Relaxed structures: Fm-3m Mg2Si(111) on Pnma MgB4(100)

2 cells of Mg2Si(111) on 1 of MgB4(100), with [10-1] along [010]; the film is strained by −2.1% and −4.5% in the plane and +1.8% along its normal. The learned potential PET-MAD placed the film on the substrate, for up to three pairs of terminations. DFT then relaxed up to 6 Å on each side of the interface, with the rest of the substrate held and the rest of the film rigid, and the same atoms of each slab alone.

The interface (64 B, 44 Mg and 14 Si atoms), relaxed in r2SCAN+rVV10:
122
Lattice="4.3772 0 0 0 7.3931 0 0 0 60.48" pbc="T T F"
Mg 1.097 6.394 7.049
B 1.09 2.844 7.052
B 0.278 4.248 7.082
B 1.903 4.247 7.082
B 1.095 1.242 7.541
B 3.278 5.044 7.514
B 2.45 0.55 8.3
B 4.116 0.55 8.302
Mg 3.281 2.72 8.268
B 3.282 6.383 8.59
B 1.093 1.083 9.367
Mg 1.096 4.648 9.351
B 0.253 6.909 9.675
B 1.933 6.908 9.673
B 1.094 2.531 10.234
B 3.281 6.222 10.447
B 2.449 3.225 10.959
B 4.116 3.225 10.959
B 3.283 4.789 11.417
Mg 3.283 1.026 11.46
Mg 1.094 6.367 11.947
B 1.094 2.604 11.989
B 0.254 4.16 12.433
B 1.934 4.16 12.433
B 1.094 1.126 12.91
B 3.283 4.823 13.23
B 2.443 0.464 13.707
B 4.123 0.464 13.707
Mg 3.283 2.671 14.193
B 3.283 6.301 14.151
B 1.094 1.092 14.723
Mg 1.094 4.722 14.68
B 0.254 6.929 15.167
B 1.934 6.929 15.167
B 1.094 2.57 15.643
B 3.283 6.267 15.964
B 2.443 3.233 16.44
B 4.123 3.233 16.44
Mg 3.283 1.026 16.927
B 3.283 4.789 16.885
Mg 1.094 6.367 17.414
B 1.094 2.604 17.456
B 0.254 4.16 17.901
B 1.934 4.16 17.901
B 1.094 1.126 18.377
B 3.283 4.823 18.698
B 2.443 0.464 19.174
B 4.123 0.464 19.174
B 3.283 6.301 19.618
Mg 3.283 2.671 19.661
Mg 1.094 4.722 20.148
B 1.094 1.092 20.19
B 0.254 6.929 20.634
B 1.934 6.929 20.634
B 1.094 2.57 21.111
B 3.283 6.267 21.431
B 2.443 3.233 21.908
B 4.123 3.233 21.908
Mg 3.283 1.026 22.394
B 3.283 4.789 22.352
B 1.095 2.623 22.931
Mg 1.095 6.346 22.995
B 0.258 4.173 23.375
B 1.931 4.173 23.376
B 1.096 1.174 23.882
B 3.284 4.852 24.125
B 2.439 0.479 24.66
B 4.13 0.478 24.66
Mg 3.288 2.711 24.963
B 3.284 6.301 25.023
B 1.096 1.032 25.722
B 0.264 6.884 26.042
B 1.928 6.884 26.043
Mg 1.099 4.734 26.174
B 1.097 2.377 26.795
B 3.285 6.204 26.837
B 2.488 3.151 27.183
B 4.085 3.152 27.185
B 3.286 4.569 27.264
Mg 3.288 1.009 27.569
Mg 1.103 2.592 29.304
Mg 3.294 5.967 29.346
Si 3.293 1.166 30.299
Si 1.105 4.905 30.483
Mg 3.294 3.642 31.336
Mg 1.105 7.378 31.253
Mg 3.294 1.14 33.105
Mg 1.105 4.87 33.155
Si 3.294 3.617 34.115
Si 1.105 7.343 34.102
Mg 1.105 2.414 35.043
Mg 3.294 6.111 35.043
Mg 3.295 3.626 36.869
Mg 1.107 7.322 36.869
Si 1.106 2.403 37.814
Si 3.294 6.1 37.814
Mg 3.294 1.182 38.759
Mg 1.105 4.878 38.759
Mg 1.107 2.393 40.584
Mg 3.295 6.09 40.584
Si 3.294 1.171 41.53
Si 1.106 4.868 41.53
Mg 3.294 3.646 42.475
Mg 1.105 7.343 42.475
Mg 3.295 1.161 44.3
Mg 1.107 4.858 44.3
Si 3.294 3.635 45.245
Si 1.106 7.332 45.245
Mg 1.105 2.414 46.19
Mg 3.294 6.111 46.19
Mg 3.295 3.626 48.016
Mg 1.107 7.322 48.016
Si 1.106 2.405 48.94
Si 3.294 6.101 48.94
Mg 3.295 1.183 49.902
Mg 1.106 4.88 49.902
Mg 1.107 2.397 51.683
Mg 3.296 6.093 51.683
Si 3.294 1.169 52.691
Si 1.105 4.865 52.691
Mg 3.293 3.644 53.478
Mg 1.104 7.34 53.478

The strained slab of Fm-3m Mg2Si(111) alone (28 Mg and 14 Si atoms), relaxed in r2SCAN+rVV10:
42
Lattice="4.3772 0 0 0 7.3931 0 0 0 38.4" pbc="T T F"
Mg 1.106 2.391 7.265
Mg 3.294 6.088 7.264
Si 3.294 1.169 8.023
Si 1.106 4.866 8.023
Mg 3.294 3.639 9.02
Mg 1.106 7.335 9.02
Mg 3.295 1.153 10.824
Mg 1.106 4.85 10.823
Si 3.295 3.629 11.775
Si 1.106 7.325 11.775
Mg 1.106 2.408 12.712
Mg 3.295 6.104 12.712
Mg 3.296 3.619 14.538
Mg 1.108 7.316 14.538
Si 1.107 2.397 15.483
Si 3.295 6.094 15.483
Mg 3.295 1.176 16.428
Mg 1.106 4.872 16.428
Mg 1.108 2.387 18.253
Mg 3.296 6.084 18.253
Si 3.295 1.165 19.199
Si 1.107 4.861 19.199
Mg 3.295 3.64 20.144
Mg 1.106 7.337 20.144
Mg 3.296 1.155 21.969
Mg 1.108 4.852 21.969
Si 3.295 3.629 22.914
Si 1.107 7.326 22.914
Mg 1.106 2.408 23.859
Mg 3.295 6.104 23.859
Mg 3.296 3.619 25.685
Mg 1.108 7.316 25.685
Si 1.107 2.398 26.609
Si 3.295 6.095 26.609
Mg 3.296 1.177 27.571
Mg 1.107 4.874 27.571
Mg 1.108 2.39 29.352
Mg 3.297 6.087 29.352
Si 3.295 1.163 30.36
Si 1.106 4.859 30.36
Mg 3.294 3.638 31.147
Mg 1.105 7.334 31.147
